Relaxed point defects in Sn13O10F6 (C2/c)

Each is one defect in a periodic cell, named by the atoms that it adds and removes. Nearby atoms may have rearranged, and its site needn't be the most stable one. Unless it was free, the lattice is the bulk crystal's, which may come from another functional.

F in place of one Sn atom (F37O60Sn77, charge -3), relaxed in r2SCAN:
174
Lattice="7.4337 -11.1562 -0.0664 7.4337 11.1562 -0.0664 -1.5916 0 22.1644" pbc="T T T"
Sn 8.012 -9.514 0.318
Sn 7.989 -2.015 0.344
O 12.372 -1.272 0.309
O 4.931 2.448 0.349
Sn 7.985 5.413 0.329
O 4.905 -4.951 0.41
O 7.256 -3.986 1.24
Sn 11.389 -3.028 1.186
Sn 3.962 0.661 1.205
O 7.256 3.465 1.225
Sn 11.385 4.427 1.208
O 7.289 10.862 1.231
F 9.899 -0.018 1.387
F 2.488 -3.729 1.477
F 2.517 3.66 1.458
Sn 12.732 0.227 1.941
Sn 5.225 3.964 1.947
Sn 5.273 -3.447 2.016
O 9.273 -2.558 2.148
O 1.907 1.105 2.177
O 9.298 4.885 2.153
F 6.609 -6.599 2.832
F 6.603 8.216 2.796
Sn 8.61 -4.5 2.892
O 11.675 -1.473 2.898
F 6.652 0.79 2.868
Sn 8.582 2.946 2.895
O 4.253 -5.138 3.04
Sn 1.17 -0.82 2.996
O 4.269 2.258 2.996
Sn 9.651 -0.83 3.298
Sn 9.623 6.616 3.312
Sn 2.2 2.821 3.354
O 14.114 -0.416 3.775
O 6.72 -4.053 3.879
O 6.665 3.386 3.883
Sn 13.023 -2.168 4.394
Sn 5.637 -5.809 4.482
Sn 5.628 1.593 4.46
F 9.032 -3.253 4.865
F 1.498 0.489 4.879
F 8.985 4.171 4.879
Sn 6.878 4.85 5.436
Sn 6.786 -10.202 5.516
Sn 6.948 -2.607 5.466
F 12.21 0.037 5.501
F 4.937 -3.537 5.78
F 4.87 4.047 5.92
Sn 8.368 -5.861 6.489
Sn 8.341 1.661 6.453
Sn 8.245 8.899 6.562
O 7.309 -4.076 6.966
O 7.234 3.424 6.969
O 7.098 10.649 6.985
Sn 4.005 -0.896 7.531
Sn 11.801 2.86 7.564
Sn 4.355 6.587 7.603
O 9.716 -5.149 7.948
O 9.686 2.365 7.885
F 7.338 -6.661 8.048
O 2.406 -2.161 7.952
F 7.285 0.888 8.026
Sn 5.42 -4.354 8.05
Sn 12.765 -0.96 8.089
Sn 5.429 2.892 8.088
F 7.194 7.966 8.065
O 5.312 -2.277 8.341
O 11.982 1.026 8.465
O 4.725 4.873 8.757
Sn 8.792 -3.423 8.967
Sn 8.778 4.028 8.953
F 11.563 -3.76 9.445
F 3.776 -0.156 9.5
F 11.481 3.658 9.461
O 6.826 -3.95 9.714
Sn 10.122 0.706 9.652
O 6.77 3.456 9.707
Sn 2.274 -3.342 9.764
Sn 2.655 4.447 9.811
O 13.75 -0.5 9.867
Sn 5.97 -1.958 10.416
Sn 6.45 -9.659 10.533
O 9.181 -4.881 10.601
O 9.156 2.58 10.563
Sn 6.076 5.435 10.552
O 1.463 -1.664 10.654
O 4.065 -2.787 10.928
F 1.252 1.035 11.107
O 11.446 1.254 11.274
Sn 7.151 -5.316 11.446
O 4.097 5.003 11.425
Sn 7.225 2.112 11.469
Sn 7.006 9.367 11.501
Sn 2.781 -0.372 11.597
Sn 10.691 3.09 12.07
Sn 10.559 -4.341 12.245
O 6.386 -3.418 12.325
O 6.49 4.097 12.309
O 6.386 -10.682 12.42
Sn 4.272 -4.054 12.629
F 1.662 -3.784 12.579
F 9.108 0.123 12.59
F 1.786 3.809 12.58
Sn 11.835 -0.175 12.834
Sn 4.473 3.522 13.03
O 8.54 -4.805 13.246
O 1.011 -1.069 13.305
O 8.576 2.697 13.25
Sn 7.715 -2.745 13.827
Sn 7.851 4.635 13.943
O 3.617 -2.553 13.989
F 6.026 -0.948 14.013
Sn 0.425 0.883 13.968
O 11.047 1.502 14.005
F 5.916 6.7 13.994
F 5.997 -8.073 14.101
O 3.543 5.199 14.105
Sn 8.892 -6.52 14.388
Sn 1.529 -2.764 14.399
Sn 8.982 1.03 14.45
O 5.986 4.109 15.017
O 6.088 -10.753 15.135
O 6.2 -3.394 15.195
Sn 4.833 -1.801 15.474
Sn 4.952 -9.025 15.572
Sn 4.899 5.875 15.561
F 8.367 3.47 16.055
F 1.026 -0.249 16.332
F 8.579 -3.991 16.433
Sn 6.334 2.667 16.548
Sn 6.457 10.077 16.574
Sn 6.596 -4.828 16.657
F 4.262 3.331 17.14
F 11.758 -0.458 17.172
F 4.378 -4.252 17.271
Sn 7.739 -1.616 17.569
Sn 0.301 2.092 17.635
Sn 7.655 5.892 17.584
O 6.603 4.102 18.112
O 6.675 -3.361 18.227
O -0.769 0.334 18.26
Sn 3.673 -6.532 18.735
Sn 11.126 -2.876 18.691
Sn 3.732 0.814 18.722
O 9.033 5.2 19.02
Sn 4.742 -2.928 19.142
O 9.084 -2.254 19.076
Sn 12.177 0.77 19.087
O 1.679 1.411 19.089
F 6.784 -8.268 19.229
F 6.697 -0.776 19.157
Sn 4.721 4.514 19.153
F 6.647 6.67 19.198
O 11.479 -1.157 19.858
O 4.07 2.55 19.875
O 3.986 -4.847 19.951
Sn 8.073 -3.959 20.082
Sn 0.64 -0.289 20.093
Sn 8.104 3.49 20.072
F 10.853 -3.699 20.598
F 3.474 0.008 20.625
F 10.757 3.761 20.558
O 6.059 -3.453 20.833
Sn 9.399 -0.683 20.82
Sn 1.953 2.993 20.829
O 6.081 4.007 20.802
Sn 1.945 -4.383 20.915
O -1.335 0.228 20.884
Sn 5.331 -5.388 21.733
O 8.403 -2.44 21.687
O 1.003 1.222 21.711
Sn 5.36 2.037 21.694
O 8.419 4.975 21.687
Sn 5.352 9.437 21.724

F in place of one Sn atom (F37O60Sn77, charge -2, atomic moments summing to 0.7 μB), loosely relaxed in r2SCAN:
174
Lattice="7.4337 -11.1562 -0.0664 7.4337 11.1562 -0.0664 -1.5916 0 22.1644" pbc="T T T"
Sn 8.025 -9.508 0.323
O 12.373 -1.261 0.316
O 4.935 2.467 0.336
Sn 7.989 5.411 0.343
O 4.907 -4.938 0.418
Sn 7.994 -2.014 0.359
Sn 11.394 -3.026 1.187
Sn 3.981 0.663 1.191
O 7.268 3.45 1.231
Sn 11.395 4.435 1.219
O 7.293 10.874 1.235
O 7.262 -3.981 1.25
F 9.912 -0.016 1.417
F 2.493 -3.73 1.481
F 2.548 3.658 1.47
Sn 12.735 0.238 1.949
Sn 5.236 3.968 1.941
Sn 5.279 -3.434 2.024
O 9.284 -2.558 2.168
O 1.937 1.096 2.179
O 9.304 4.885 2.167
F 6.627 8.21 2.797
F 6.619 -6.594 2.851
Sn 8.615 -4.501 2.903
O 11.698 -1.467 2.917
F 6.702 0.784 2.908
Sn 8.604 2.934 2.893
O 4.264 -5.126 3.048
Sn 1.183 -0.83 2.987
O 4.31 2.263 3.002
Sn 9.667 -0.835 3.32
Sn 9.633 6.621 3.316
Sn 2.233 2.806 3.36
O 14.132 -0.411 3.799
O 6.727 -4.04 3.897
O 6.711 3.389 3.92
Sn 13.058 -2.179 4.386
Sn 5.645 -5.799 4.488
Sn 5.66 1.599 4.474
F 9.047 -3.275 4.901
F 1.556 0.435 4.888
F 9.055 4.145 4.915
Sn 6.987 4.854 5.45
Sn 6.878 -10.211 5.544
Sn 6.979 -2.596 5.478
F 12.267 0.119 5.634
F 4.949 -3.48 5.821
F 4.958 4.087 6.027
Sn 8.371 -5.864 6.508
Sn 8.365 1.623 6.468
Sn 8.261 8.844 6.577
O 7.318 -4.071 6.988
O 7.324 3.426 7.001
O 7.151 10.614 7.006
Sn 3.996 -0.934 7.524
Sn 11.862 2.853 7.52
Sn 4.364 6.624 7.594
O 9.77 2.316 7.86
O 9.73 -5.144 7.956
Sn 5.419 -4.343 8.045
O 2.419 -2.219 7.981
Sn 12.76 -0.968 8.007
F 7.341 -6.652 8.078
F 7.375 0.908 8.111
Sn 5.467 2.973 8.095
F 7.169 7.942 8.071
O 5.316 -2.269 8.372
O 12.112 1.056 8.523
O 4.767 4.938 8.783
Sn 8.836 4.036 8.88
Sn 8.788 -3.418 8.96
F 11.56 -3.7 9.424
F 11.575 3.64 9.428
F 3.722 -0.114 9.494
Sn 10.122 0.72 9.61
O 6.822 -3.952 9.726
O 6.842 3.584 9.706
Sn 2.28 -3.399 9.789
Sn 2.684 4.474 9.812
O 13.716 -0.545 9.863
Sn 5.994 -1.99 10.444
Sn 6.238 -9.644 10.498
O 9.193 2.569 10.51
O 9.175 -4.88 10.6
Sn 6.087 5.521 10.58
O 1.515 -1.678 10.679
O 4.052 -2.788 10.932
F 1.248 0.89 11.183
O 11.487 1.245 11.266
Sn 7.154 -5.341 11.438
Sn 7.221 2.178 11.403
O 4.106 5.053 11.434
Sn 2.91 -0.359 11.528
Sn 7.134 9.626 11.528
Sn 10.67 3.09 12.066
Sn 10.534 -4.316 12.251
O 6.352 -3.45 12.333
O 6.494 4.149 12.302
O 6.366 -10.819 12.39
F 9.139 0.14 12.494
F 8.975 7.334 12.499
Sn 4.257 -4.075 12.627
F 1.804 3.806 12.594
Sn 11.739 -0.216 12.85
Sn 4.481 3.568 13.035
O 8.519 -4.806 13.237
O 8.571 2.712 13.173
O 0.85 -1.197 13.356
Sn 7.673 -2.766 13.845
Sn 7.854 4.636 13.949
F 5.968 -8.185 14.023
O 3.545 -2.604 13.986
F 5.953 -0.995 13.994
Sn 0.377 0.817 14.024
O 10.982 1.479 13.984
F 5.925 6.764 13.968
O 3.536 5.253 14.102
Sn 8.902 -6.503 14.395
Sn 1.472 -2.898 14.43
Sn 8.898 1.027 14.38
O 13.425 0.376 15.045
O 5.964 4.156 14.993
O 6.149 -3.422 15.191
Sn 4.768 -1.838 15.471
Sn 12.326 2.125 15.476
Sn 4.905 5.94 15.544
F 8.329 3.359 15.935
F 0.939 -0.329 16.179
F 8.546 -4.052 16.362
Sn 6.246 2.681 16.516
Sn 6.353 10.058 16.569
Sn 6.561 -4.848 16.659
F 4.211 3.411 17.09
F 11.696 -0.434 17.163
F 4.35 -4.247 17.278
Sn 7.727 -1.617 17.569
Sn 0.258 2.102 17.631
Sn 7.642 5.888 17.593
O 6.581 4.096 18.081
O 6.67 -3.369 18.216
O -0.798 0.328 18.227
Sn 3.663 -6.528 18.746
Sn 11.114 -2.873 18.705
Sn 3.713 0.829 18.707
O 9.016 5.193 19.027
Sn 4.737 -2.924 19.145
O 9.069 -2.252 19.08
F 6.682 -0.765 19.136
Sn 12.163 0.781 19.097
O 1.649 1.415 19.066
F 6.744 -8.257 19.209
Sn 4.719 4.537 19.154
F 6.622 6.669 19.19
O 11.472 -1.148 19.863
O 4.054 2.566 19.855
O 3.976 -4.841 19.958
Sn 8.065 -3.959 20.088
Sn 0.64 -0.288 20.09
Sn 8.116 3.486 20.093
F 10.844 -3.682 20.617
F 3.454 0.018 20.602
F 10.741 3.767 20.573
O 6.057 -3.446 20.836
Sn 9.392 -0.681 20.832
Sn 1.952 3.003 20.826
O 6.078 4.011 20.799
Sn 1.941 -4.376 20.931
O -1.334 0.243 20.878
Sn 5.328 -5.38 21.739
O 8.404 -2.443 21.7
O 1.013 1.218 21.706
Sn 5.362 2.045 21.679
O 8.42 4.974 21.7
Sn 5.351 9.444 21.724

O in place of one F atom (F35O61Sn78, charge -1), loosely relaxed in r2SCAN:
174
Lattice="7.4337 -11.1562 -0.0664 7.4337 11.1562 -0.0664 -1.5916 0 22.1644" pbc="T T T"
Sn 8.076 -9.434 0.301
O 4.962 2.427 0.273
O 4.862 -4.944 0.389
Sn 7.952 -2.019 0.399
O 12.331 -1.222 0.392
Sn 7.919 5.322 0.409
Sn 3.995 0.609 1.089
O 7.215 -4.004 1.24
O 14.665 -0.139 1.23
O 7.34 3.34 1.199
Sn 11.353 4.411 1.188
Sn 11.376 -3.026 1.252
F 9.831 -0.085 1.42
F 2.855 3.649 1.364
F 2.504 -3.781 1.475
Sn 5.06 3.874 1.897
Sn 5.231 -3.468 2.018
Sn 12.696 0.288 2.043
O 2.039 1.119 1.993
O 9.244 -2.603 2.215
O 9.29 4.849 2.203
F 6.597 -6.681 2.855
Sn 8.581 -4.582 2.871
F 6.849 0.653 2.868
Sn 8.64 2.852 2.86
F 6.549 8.154 2.878
O 4.261 -5.169 3.043
O 11.658 -1.482 2.985
O 4.383 2.108 2.994
Sn 1.233 -0.672 3.055
Sn 9.609 -0.864 3.341
Sn 9.627 6.589 3.317
Sn 2.264 2.596 3.499
O 6.707 -4.111 3.937
O 14.024 -0.366 3.877
O 6.838 3.243 4.005
Sn 13.052 -2.166 4.425
Sn 5.778 1.458 4.416
Sn 5.625 -5.891 4.472
O 1.498 0.827 4.565
F 9.077 -3.502 4.978
F 9.192 4.027 5.004
Sn 7.054 -10.011 5.428
Sn 7.062 -2.694 5.492
Sn 7.148 4.726 5.473
F 4.993 -3.385 6.053
F 12.283 0.279 6.122
F 5.04 4.095 6.124
Sn 8.354 -5.953 6.503
Sn 0.974 -2.139 6.534
Sn 8.432 1.491 6.517
O 7.332 -4.144 7.045
O -0.056 -0.338 7.049
O 7.393 3.293 7.06
Sn 4.44 -0.874 7.615
Sn 11.833 2.813 7.574
Sn 4.376 6.477 7.617
O 9.747 -5.265 7.926
O 2.368 -1.445 7.966
Sn 12.893 -0.806 7.975
O 9.784 2.192 7.975
Sn 5.458 2.865 8.043
F 7.341 -6.72 8.113
Sn 5.442 -4.559 8.083
F 7.405 0.685 8.1
F 7.479 8.189 8.082
O 4.78 -2.586 8.78
O 12.208 1.118 8.766
O 4.72 4.783 8.813
Sn 8.807 -3.529 8.94
Sn 8.796 3.921 8.945
Sn 1.407 0.287 8.965
F 11.506 -3.835 9.444
F 4.188 -0.04 9.508
F 11.557 3.65 9.478
O 6.802 -4.022 9.729
Sn 10.128 0.66 9.745
O 6.799 3.408 9.713
Sn 2.704 -3.01 9.767
O -0.551 -0.215 9.764
Sn 2.669 4.356 9.828
Sn 6.094 -9.444 10.596
O 9.153 -4.988 10.583
Sn 6.12 -2.041 10.583
O 1.781 -1.198 10.611
O 9.153 2.453 10.596
Sn 6.069 5.371 10.578
O 4.11 -2.447 11.42
O 11.517 1.259 11.384
Sn 7.15 2.036 11.437
Sn 7.198 9.527 11.378
Sn 7.155 -5.391 11.451
O 4.073 4.954 11.452
Sn 10.564 -4.39 12.2
Sn 3.166 -0.631 12.244
Sn 10.554 3.05 12.21
O 6.432 -10.858 12.312
O 6.451 -3.413 12.322
O 6.435 4.012 12.304
F 1.747 -3.632 12.548
F 9.12 0.056 12.517
F 1.718 3.771 12.603
Sn 4.435 -3.926 13.046
Sn 11.865 -0.23 12.993
Sn 4.441 3.496 13.088
O 8.509 -4.83 13.224
O 1.103 -1.075 13.244
O 8.488 2.61 13.233
Sn 7.805 4.572 13.936
F 5.865 6.721 13.927
F 5.859 -8.181 13.956
Sn 7.81 -2.883 13.967
F 5.914 -0.732 13.954
Sn 0.355 0.847 14.021
O 10.911 1.483 14.028
O 3.512 -2.206 14.078
O 3.491 5.222 14.102
Sn 8.867 -6.519 14.418
Sn 1.443 -2.778 14.432
Sn 8.849 0.904 14.401
O 13.321 0.377 14.943
O 5.926 -3.337 15.019
O 5.923 4.135 14.985
Sn 4.887 -1.539 15.531
Sn 12.276 2.176 15.475
Sn 4.869 5.925 15.531
F 8.3 -4.113 15.94
F 0.83 -0.399 15.982
F 8.283 3.411 15.953
Sn 6.229 2.69 16.535
Sn 6.193 10.077 16.548
Sn 6.232 -4.779 16.57
F 11.597 -0.385 17.134
F 4.179 3.428 17.052
F 4.182 -4.085 17.156
Sn 7.641 -1.557 17.614
Sn 0.166 2.147 17.601
Sn 7.594 5.916 17.587
O 6.564 -3.338 18.103
O 6.542 4.121 18.08
O -0.885 0.356 18.157
Sn 3.65 0.896 18.597
Sn 3.583 -6.485 18.735
Sn 11.051 -2.809 18.744
O 1.579 1.437 18.967
O 8.951 5.231 19.045
O 8.978 -2.233 19.091
F 6.576 -0.726 19.148
Sn 12.125 0.822 19.14
Sn 4.668 4.551 19.143
F 6.644 -8.223 19.163
Sn 4.684 -2.855 19.168
F 6.556 6.715 19.156
O 4.003 2.572 19.795
O 3.931 -4.786 19.915
O 11.407 -1.105 19.916
Sn 0.639 -0.265 20.038
Sn 8.06 -3.935 20.142
Sn 8.04 3.51 20.074
F 3.36 -0.011 20.443
F 10.734 3.807 20.549
F 10.743 -3.671 20.614
O 6.086 -10.882 20.816
O 6.032 -3.398 20.81
Sn 1.957 3.027 20.81
O 6.015 4.007 20.777
Sn 9.347 -0.643 20.941
Sn 1.85 -4.362 20.958
O 1.041 1.22 21.598
Sn 5.375 2.019 21.645
Sn 5.275 -5.363 21.688
O 8.354 4.965 21.71
O 8.38 -2.445 21.752
Sn 5.33 9.534 21.81

O in place of one Sn atom (F36O61Sn77, charge -2), loosely relaxed in r2SCAN:
174
Lattice="7.4337 -11.1562 -0.0664 7.4337 11.1562 -0.0664 -1.5916 0 22.1644" pbc="T T T"
O 4.907 2.783 0.105
O 4.912 -4.956 0.344
Sn 7.979 -2.019 0.408
O 12.347 -1.17 0.359
Sn 7.966 5.397 0.403
Sn 7.855 -9.254 0.718
F 10.149 -6.885 0.726
Sn 11.38 4.38 1.111
O 7.289 -4.028 1.197
Sn 11.404 -3.018 1.166
O 7.239 3.497 1.271
O 7.32 10.896 1.285
Sn 4.039 0.817 1.365
F 2.636 -3.803 1.529
F 9.956 -0.054 1.52
Sn 5.152 4.107 1.864
Sn 5.277 -3.503 1.98
Sn 12.759 0.212 2.061
O 9.318 -2.615 2.19
O 9.382 4.827 2.157
F 6.723 -6.624 2.74
O 2.247 0.64 2.66
O 1.329 1.77 2.684
O 4.555 2.319 2.746
Sn 8.656 -4.637 2.811
Sn 8.556 2.864 2.844
Sn 1.154 -1.177 2.882
O 4.367 -5.213 3.028
O 11.751 -1.529 3
F 6.543 7.932 2.982
F 6.877 0.73 3.134
Sn 9.684 -0.929 3.385
Sn 9.746 6.486 3.366
O 6.809 -4.128 3.916
O 6.78 10.599 3.94
O 6.833 3.405 4.055
Sn 5.77 -5.93 4.41
Sn 5.594 1.714 4.422
Sn 5.634 8.886 4.536
F 9.171 -3.468 4.988
F 9.234 4.161 4.998
F 1.699 -0.439 5.223
Sn 7.356 -10.264 5.418
Sn 7.139 -2.703 5.467
Sn 7.197 4.861 5.513
F 5.056 -3.419 6.016
F 12.628 0.492 6.031
F 5.081 4.254 6.2
Sn 8.506 -5.914 6.474
Sn 8.462 1.607 6.486
Sn 8.354 8.801 6.573
O 7.403 -4.155 7.019
O 7.44 3.398 7.069
O -0.045 -0.503 7.168
Sn 4.393 -0.98 7.564
Sn 11.912 2.869 7.57
Sn 4.447 6.571 7.703
O 9.846 2.283 7.932
F 7.466 -6.751 8.034
O 9.82 -5.211 7.967
Sn 5.506 -4.608 8.033
O 2.368 -1.614 7.991
Sn 12.889 -0.791 7.984
F 7.468 0.815 8.1
Sn 5.516 2.944 8.066
F 7.379 8.201 8.329
O 12.232 1.158 8.746
O 4.801 -2.669 8.752
Sn 8.864 3.998 8.948
O 4.775 4.863 8.882
Sn 8.834 -3.514 8.978
Sn 1.362 0.145 8.962
F 11.533 -3.756 9.537
F 4.146 -0.133 9.458
F 11.63 3.698 9.474
O 6.832 -4.069 9.701
Sn 10.161 0.714 9.716
O 6.87 3.492 9.719
O 6.797 10.869 9.733
Sn 2.685 -3.109 9.772
Sn 2.726 4.384 9.843
Sn 6.092 -2.079 10.544
Sn 6.127 -9.484 10.622
O 9.177 -4.987 10.613
O 1.711 -1.318 10.606
O 9.206 2.5 10.571
Sn 6.115 5.43 10.642
Sn 7.167 -5.423 11.44
O 4.091 -2.487 11.396
O 11.544 1.277 11.379
Sn 7.195 2.073 11.399
Sn 7.135 9.45 11.401
O 4.099 4.981 11.494
Sn 3.108 -0.694 12.217
Sn 10.59 3.068 12.219
O 6.43 -10.89 12.325
Sn 10.564 -4.393 12.263
O 6.438 -3.449 12.286
O 6.456 4.018 12.31
F 1.709 -3.678 12.517
F 9.113 0.088 12.467
F 1.695 3.746 12.617
Sn 4.433 -3.957 13.033
Sn 11.861 -0.227 13.001
Sn 4.467 3.498 13.105
O 1.068 -1.136 13.24
O 8.507 2.629 13.201
O 8.474 -4.857 13.251
Sn 7.787 -2.893 13.936
F 5.857 -0.747 13.88
F 5.827 6.663 13.865
F 5.845 -8.156 13.986
O 3.476 -2.237 14.042
O 10.892 1.508 14.009
Sn 7.81 4.568 13.953
Sn 0.342 0.774 14.058
O 3.459 5.202 14.12
Sn 8.84 -6.562 14.431
Sn 1.413 -2.836 14.42
Sn 8.839 0.912 14.367
O 13.254 0.364 14.898
O 5.893 -3.331 14.968
O 5.922 4.144 14.961
Sn 4.844 -1.531 15.479
Sn 12.255 2.166 15.486
Sn 4.845 5.92 15.532
F 0.734 -0.5 15.943
F 8.229 3.328 15.932
F 8.246 -4.038 15.965
Sn 5.986 10.017 16.5
Sn 6.188 -4.743 16.554
Sn 6.148 2.733 16.563
F 11.396 -0.496 16.92
F 4.143 3.677 16.901
F 4.134 -4.01 17.076
Sn 7.57 -1.494 17.559
Sn 7.539 6.011 17.565
Sn 0.215 1.917 17.703
O 6.497 -3.277 18.066
O -1.077 0.285 18.052
O 6.501 4.212 18.071
Sn 10.992 -2.727 18.648
Sn 3.53 -6.434 18.655
Sn 3.526 0.792 18.67
O 8.919 -2.166 19.018
O 8.911 5.305 19.011
F 6.492 -8.374 19.122
F 6.492 -0.684 19.1
Sn 4.591 4.516 19.146
F 6.54 6.864 19.112
Sn 4.657 -2.8 19.154
Sn 12.168 0.936 19.181
O 1.451 1.207 19.214
O 4.329 2.476 19.556
O 3.937 -4.755 19.848
O 11.34 -1.059 19.867
Sn 7.966 3.557 20.011
Sn 8.045 -3.872 20.083
F 10.652 -3.629 20.517
F 10.738 3.853 20.466
F 3.483 0.1 20.62
Sn 0.709 -0.149 20.661
O 6.038 -10.816 20.818
O 6.006 -3.332 20.785
O 6.008 4.096 20.801
Sn 1.873 -4.351 20.924
Sn 9.352 -0.591 20.904
Sn 1.612 3.356 21.151
Sn 5.305 -5.342 21.615
Sn 5.239 2.093 21.559
O 8.386 -2.414 21.703
O 8.387 4.977 21.67
Sn 5.313 9.579 21.671
O 0.845 1.519 22.101

O in place of one Sn atom (F36O61Sn77, charge -4), relaxed in r2SCAN:
174
Lattice="7.4337 -11.1562 -0.0664 7.4337 11.1562 -0.0664 -1.5916 0 22.1644" pbc="T T T"
O 12.225 -1.114 0.022
O 2.336 2.127 0.1
O 4.875 3.353 0.15
F 10.174 -5.901 0.266
Sn 8.065 -2.211 0.287
O 5.125 -5.138 0.439
Sn 8.062 5.508 0.498
Sn 11.416 -2.949 1.023
O 7.641 -4.306 1.107
Sn 11.434 4.228 1.254
O 7.119 10.34 1.266
Sn 7.844 -8.609 1.389
O 7.197 3.709 1.424
F 10.115 0.441 1.479
F 2.906 -3.839 1.563
Sn 12.802 0.294 1.607
Sn 3.566 1.181 1.723
O 9.567 -2.255 1.852
Sn 5.181 4.457 1.959
Sn 5.759 -3.822 2.168
O 9.44 4.877 2.263
O 8.584 -7.09 2.433
Sn 9.126 -5.196 2.547
O 1.604 1.103 2.544
O 11.913 -1.296 2.836
Sn 1.176 -0.998 2.761
O 4.344 2.768 2.903
Sn 8.464 2.954 2.964
O 4.552 -5.496 3.083
Sn 9.847 -0.706 3.167
F 6.697 1.151 3.164
F 6.759 8 3.213
F 6.017 -7.871 3.315
Sn 10.019 6.519 3.407
O 7.099 -4.731 3.814
O 7.025 10.71 4.06
O 6.818 3.663 4.194
Sn 13.105 -2.008 4.419
Sn 5.436 2.082 4.533
Sn 5.829 -6.288 4.596
F 9.266 4.231 5.241
Sn 7.484 -3.162 5.276
Sn 7.593 -10.102 5.407
F 9.401 -4.232 5.438
F 2.022 -0.125 5.443
Sn 7.288 5.018 5.705
F 5.32 -3.542 5.795
F 12.773 0.681 6.125
F 5.07 4.385 6.305
Sn 1.14 -2.127 6.492
Sn 8.478 1.694 6.505
Sn 8.554 -6.189 6.557
O 7.446 -4.378 7.062
O 0.117 -0.363 7.167
O 7.43 3.44 7.164
Sn 4.602 -0.905 7.501
Sn 11.899 2.929 7.641
Sn 4.416 6.496 7.732
Sn 5.509 -4.639 7.949
O 2.573 -1.497 7.928
Sn 13.009 -0.67 7.911
O 9.831 2.301 8.01
O 9.846 -5.413 8.056
F 7.45 0.813 8.059
Sn 5.527 2.927 8.133
F 7.425 -6.869 8.209
F 7.715 8.309 8.245
O 4.969 -2.648 8.603
O 12.23 1.202 8.794
Sn 8.794 -3.674 8.934
Sn 1.484 0.245 8.91
O 4.812 4.822 8.966
Sn 8.848 3.973 9.082
F 4.387 -0.11 9.414
F 11.489 -3.832 9.59
Sn 2.683 -3.065 9.576
F 11.59 3.737 9.556
O 6.789 -4.186 9.695
O -0.52 -0.142 9.737
Sn 10.193 0.698 9.743
O 6.858 3.405 9.805
Sn 2.727 4.293 9.89
Sn 6.135 -2.153 10.48
O 1.765 -1.309 10.5
Sn 6.149 -9.419 10.633
O 9.128 -5.096 10.639
O 9.191 2.432 10.651
Sn 6.087 5.367 10.731
O 4.109 -2.519 11.28
Sn 7.169 9.505 11.259
Sn 7.114 -5.522 11.43
O 11.556 1.283 11.405
Sn 7.175 1.978 11.47
O 4.071 4.935 11.561
Sn 3.144 -0.749 12.146
O 6.466 -10.882 12.255
Sn 10.491 -4.458 12.288
O 6.395 -3.526 12.26
Sn 10.569 3.023 12.299
F 1.637 -3.744 12.4
O 6.406 3.909 12.373
F 9.119 -0.008 12.53
F 1.631 3.676 12.652
Sn 4.365 -4.027 12.894
Sn 11.912 -0.242 12.978
O 1.065 -1.173 13.122
Sn 4.407 3.429 13.162
O 8.402 -4.936 13.268
O 8.463 2.53 13.275
F 5.807 -8.194 13.917
Sn 7.687 -2.986 13.94
O 3.404 -2.324 13.925
F 5.761 -0.822 13.914
F 5.739 6.58 13.868
Sn 0.394 0.739 13.994
O 10.883 1.462 14.012
Sn 7.757 4.453 14.029
O 3.381 5.137 14.164
Sn 1.333 -2.899 14.291
Sn 8.864 0.812 14.428
Sn 8.767 -6.625 14.466
O 13.318 0.369 14.791
O 5.758 -3.438 14.917
O 5.839 4.061 14.996
Sn 4.696 -1.656 15.454
Sn 12.269 2.11 15.475
Sn 4.783 5.848 15.562
F 0.728 -0.597 15.818
F 8.11 -4.153 15.949
F 8.13 3.233 15.979
Sn 5.943 10.038 16.41
Sn 5.996 -4.879 16.478
F 11.36 -0.305 16.474
Sn 6.008 2.658 16.627
F 4.04 3.621 16.904
F 3.967 -4.168 17.012
Sn 7.39 -1.639 17.416
Sn 7.517 5.879 17.608
Sn 0.221 1.885 17.797
O 6.255 -10.831 17.87
O 6.332 -3.408 17.948
O 6.407 4.127 18.098
Sn 10.931 -2.73 18.348
Sn 3.418 -6.571 18.667
O 8.845 -2.294 18.751
Sn 3.409 0.792 18.883
F 6.405 -8.369 19.103
F 6.401 -0.905 19.063
Sn 12.104 0.954 19.135
O 8.829 5.17 19.075
F 6.458 6.79 19.08
Sn 4.611 -2.955 19.183
Sn 4.586 4.545 19.24
O 1.315 1.15 19.406
O 11.199 -1.061 19.543
O 4.232 2.511 19.697
O 3.9 -4.935 19.872
Sn 8.092 -4.035 19.896
F 10.635 -3.719 20.157
Sn 7.964 3.511 20.193
F 10.647 3.674 20.462
Sn 9.251 -0.677 20.574
O 6.027 -3.593 20.684
O 5.888 -10.872 20.755
F 3.443 0.115 20.803
O 6.003 4.169 20.909
Sn 0.548 0.204 21.137
Sn 1.599 3.704 21.1
Sn 2.029 -4.405 21.165
O 8.408 -2.577 21.441
Sn 5.417 -5.555 21.531
Sn 5.256 9.473 21.49
Sn 5.05 2.263 21.749
O 8.449 4.955 21.787
